Relaxed surfaces of ZrLuTl5Hg (P4/mmm)

Miller indices refer to the conventional cell with roughly a = 4.6 Å, c = 9.2 Å. A slab's termination, or an adsorbate's site, needn't be the most stable one. Unless it was free, the lattice is the bulk crystal's, which may come from another functional.

A (112) slab (4 Hg, 4 Lu, 20 Tl and 4 Zr atoms), relaxed in r2SCAN:
32
Lattice="6.5232 0 0 0 11.2758 0 0 0 23.2389" pbc="T T F"
Tl 1.59 4.494 7.266
Tl 4.934 4.494 7.266
Tl 1.614 10.117 7.256
Tl 4.909 10.117 7.256
Tl 3.262 7.23 7.44
Hg 0 1.613 7.685
Lu 3.262 1.709 7.835
Zr 0 7.324 7.85
Tl 0 5.541 10.192
Tl 1.639 8.449 10.179
Tl 4.884 8.449 10.179
Tl 1.654 2.83 10.262
Tl 4.869 2.83 10.262
Hg 3.262 11.2 10.278
Lu 0 0.037 10.423
Zr 3.262 5.608 10.492
Zr 0 3.736 12.747
Lu 3.262 9.306 12.815
Tl 3.262 3.803 13.046
Tl 1.608 6.513 12.977
Tl 4.915 6.513 12.977
Hg 0 9.419 12.961
Tl 1.623 0.894 13.06
Tl 4.901 0.894 13.06
Zr 3.262 2.02 15.389
Lu 0 7.634 15.404
Hg 3.262 7.73 15.554
Tl 0 2.113 15.799
Tl 1.672 4.849 15.973
Tl 4.851 4.849 15.973
Tl 1.647 10.502 15.983
Tl 4.876 10.502 15.983

A (001) slab (2 Hg, 2 Lu, 10 Tl and 2 Zr atoms), relaxed in r2SCAN with the first 8 atoms held:
16
Lattice="4.6126 0 0 0 4.6126 0 0 0 31.3506" pbc="T T F"
Zr 0 0 12.219
Tl 2.306 2.306 12.219
Tl 2.306 0 14.533
Tl 0 2.306 14.533
Lu 0 0 16.817
Hg 2.306 2.306 16.817
Tl 2.306 0 19.101
Tl 0 2.306 19.101
Hg 2.306 2.306 7.292
Lu 0 0 7.763
Tl 2.306 0 9.878
Tl 0 2.306 9.878
Zr 0 0 21.175
Tl 2.306 2.306 21.616
Tl 2.306 0 23.991
Tl 0 2.306 23.991

A (113) slab (10 Hg, 10 Lu, 50 Tl and 10 Zr atoms), relaxed in r2SCAN:
80
Lattice="6.5232 0 0 0 26.8577 0 0 0 26.4093" pbc="T T F"
Hg 0 0.54 7.593
Tl 1.627 17.008 7.921
Tl 4.896 17.008 7.921
Lu 3.262 0.906 7.95
Tl 1.557 3.576 7.956
Tl 4.966 3.576 7.956
Tl 3.262 6.113 8.691
Tl 0 19.634 8.65
Tl 1.635 8.982 8.931
Tl 4.888 8.982 8.931
Tl 1.632 22.424 8.961
Tl 4.891 22.424 8.961
Zr 0 6.188 9.119
Zr 3.262 19.654 9.088
Hg 3.262 25.111 9.333
Hg 0 11.613 9.818
Lu 0 25.235 9.767
Lu 3.262 11.696 10.009
Tl 1.581 14.481 9.976
Tl 4.943 14.481 9.976
Tl 1.597 1.251 10.445
Tl 4.926 1.251 10.445
Tl 3.262 17.115 10.888
Tl 0 3.911 11.074
Zr 0 17.282 11.186
Zr 3.262 3.928 11.307
Tl 1.617 20.067 11.544
Tl 4.906 20.067 11.544
Tl 1.647 6.758 11.6
Tl 4.877 6.758 11.6
Hg 0 22.816 11.904
Hg 3.262 9.446 12.01
Lu 3.262 22.81 12.08
Lu 0 9.492 12.168
Tl 1.646 25.565 12.444
Tl 4.877 25.565 12.444
Tl 1.639 12.3 12.6
Tl 4.884 12.3 12.6
Zr 0 1.546 13.205
Tl 3.262 1.546 13.205
Tl 0 14.975 13.205
Zr 3.262 14.975 13.205
Tl 1.639 17.65 13.809
Tl 4.884 17.65 13.809
Tl 1.646 4.385 13.965
Tl 4.877 4.385 13.965
Lu 0 20.458 14.241
Lu 3.262 7.14 14.329
Hg 3.262 20.503 14.399
Hg 0 7.134 14.506
Tl 1.647 23.192 14.809
Tl 4.877 23.192 14.809
Tl 1.617 9.882 14.865
Tl 4.906 9.882 14.865
Zr 3.262 26.022 15.102
Zr 0 12.668 15.223
Tl 0 26.039 15.336
Tl 3.262 12.835 15.522
Tl 1.597 1.841 15.965
Tl 4.926 1.841 15.965
Tl 1.581 15.469 16.434
Tl 4.943 15.469 16.434
Lu 3.262 18.254 16.401
Lu 0 4.715 16.643
Hg 0 18.337 16.591
Hg 3.262 4.839 17.077
Zr 3.262 10.296 17.321
Zr 0 23.761 17.29
Tl 1.632 7.526 17.448
Tl 4.891 7.526 17.448
Tl 1.635 20.967 17.478
Tl 4.888 20.967 17.478
Tl 3.262 23.837 17.718
Tl 0 10.316 17.759
Lu 3.262 2.186 18.459
Tl 1.627 12.942 18.488
Tl 4.896 12.942 18.488
Tl 1.557 26.374 18.453
Tl 4.966 26.374 18.453
Hg 0 2.552 18.817

A (100) slab (3 Hg, 3 Lu, 15 Tl and 3 Zr atoms), relaxed in r2SCAN with the first 8 atoms held:
24
Lattice="4.6126 0 0 0 9.1973 0 0 0 26.7715" pbc="T T F"
Zr 0 0 12.233
Tl 2.306 2.315 12.233
Lu 0 4.599 12.233
Tl 2.306 6.883 12.233
Tl 2.306 0 14.539
Tl 0 2.315 14.539
Hg 2.306 4.599 14.539
Tl 0 6.883 14.539
Tl 2.306 2.167 7.291
Tl 2.306 7.031 7.291
Lu 0 4.599 7.778
Zr 0 0 7.991
Hg 2.306 4.599 9.768
Tl 0 2.346 9.915
Tl 0 6.852 9.915
Tl 2.306 0 9.965
Zr 0 0 16.582
Lu 0 4.599 16.702
Tl 2.306 2.115 17.07
Tl 2.306 7.082 17.07
Hg 2.306 4.599 18.9
Tl 2.306 0 19.556
Tl 0 2.34 19.569
Tl 0 6.858 19.569
